Relaxed crystal structures

Lu (P63/mmc), relaxed in PBE:
{"group": "P6_3/mmc", "cell": {"a": 3.507, "c": 5.461}, "sites": [["Lu", "2c", "1/3", "2/3", 0.25]]}

LuTe (Fm-3m), relaxed in PBE:
{"group": "Fm-3m", "cell": {"a": 6.046}, "sites": [["Lu", "4a", 0, 0, 0], ["Te", "4b", 0.5, 0.5, 0.5]]}

LuS (Fm-3m), relaxed in PBE:
{"group": "Fm-3m", "cell": {"a": 5.384}, "sites": [["Lu", "4a", 0, 0, 0], ["S", "4b", 0.5, 0.5, 0.5]]}

Lu2AsTe (R-3m), relaxed in PBE:
{"group": "R-3m", "cell": {"a": 4.115, "c": 20.768}, "sites": [["As", "3a", 0, 0, 0], ["Te", "3b", 0, 0, 0.5], ["Lu", "6c", 0, 0, 0.2617]]}

LuSi (Cmcm), relaxed in PBE:
{"group": "Cmcm", "cell": {"a": 4.151, "b": 10.274, "c": 3.758}, "sites": [["Lu", "4c", 0, 0.1406, 0.25], ["Si", "4c", 0, 0.421, 0.25]]}

LuNi (Cmcm), relaxed in PBE:
{"group": "Cmcm", "cell": {"a": 3.689, "b": 10.05, "c": 4.073}, "sites": [["Lu", "4c", 0, 0.1412, 0.25], ["Ni", "4c", 0, 0.4275, 0.25]]}

LuGe (Cmcm), relaxed in PBE:
{"group": "Cmcm", "cell": {"a": 4.174, "b": 10.515, "c": 3.892}, "sites": [["Lu", "4c", 0, 0.1379, 0.25], ["Ge", "4c", 0, 0.4115, 0.25]]}

LuGa (Cmcm), relaxed in PBE:
{"group": "Cmcm", "cell": {"a": 4.235, "b": 10.618, "c": 3.991}, "sites": [["Lu", "4c", 0, 0.1397, 0.25], ["Ga", "4c", 0, 0.4211, 0.25]]}

Lu2NiSi (Amm2), relaxed in PBE:
{"group": "Amm2", "cell": {"a": 3.978, "b": 3.892, "c": 10.274}, "sites": [["Lu", "2a", 0, 0, 0.141], ["Lu", "2b", 0.5, 0, 0.8563], ["Si", "2a", 0, 0, 0.43], ["Ni", "2b", 0.5, 0, 0.5672]]}

LuSi (I41/amd), relaxed in PBE:
{"group": "I4_1/amd", "origin": 2, "cell": {"a": 3.943, "c": 20.623}, "sites": [["Lu", "8e", 0, 0.25, 0.1794], ["Si", "8e", 0, 0.25, 0.0387]]}

LuSi (Pnma), relaxed in PBE:
{"group": "Pnma", "cell": {"a": 7.679, "b": 3.759, "c": 5.549}, "sites": [["Lu", "4c", 0.1789, 0.25, 0.1156], ["Si", "4c", 0.0398, 0.25, 0.6336]]}

LuPt (Cmcm), relaxed in PBE:
{"group": "Cmcm", "cell": {"a": 3.691, "b": 10.436, "c": 4.412}, "sites": [["Lu", "4c", 0, 0.1396, 0.25], ["Pt", "4c", 0, 0.4122, 0.25]]}

LuB (Cmcm), relaxed in PBE:
{"group": "Cmcm", "cell": {"a": 3.451, "b": 12.168, "c": 3.162}, "sites": [["Lu", "4c", 0, 0.1285, 0.25], ["B", "4c", 0, 0.474, 0.25]]}

BaLu9 (P-6m2), relaxed in PBE:
{"group": "P-6m2", "cell": {"a": 3.551, "c": 28.297}, "sites": [["Ba", "1a", 0, 0, 0], ["Lu", "2h", "1/3", "2/3", 0.1169], ["Lu", "2g", 0, 0, 0.2118], ["Lu", "2h", "1/3", "2/3", 0.3079], ["Lu", "2g", 0, 0, 0.404], ["Lu", "1d", "1/3", "2/3", 0.5]]}
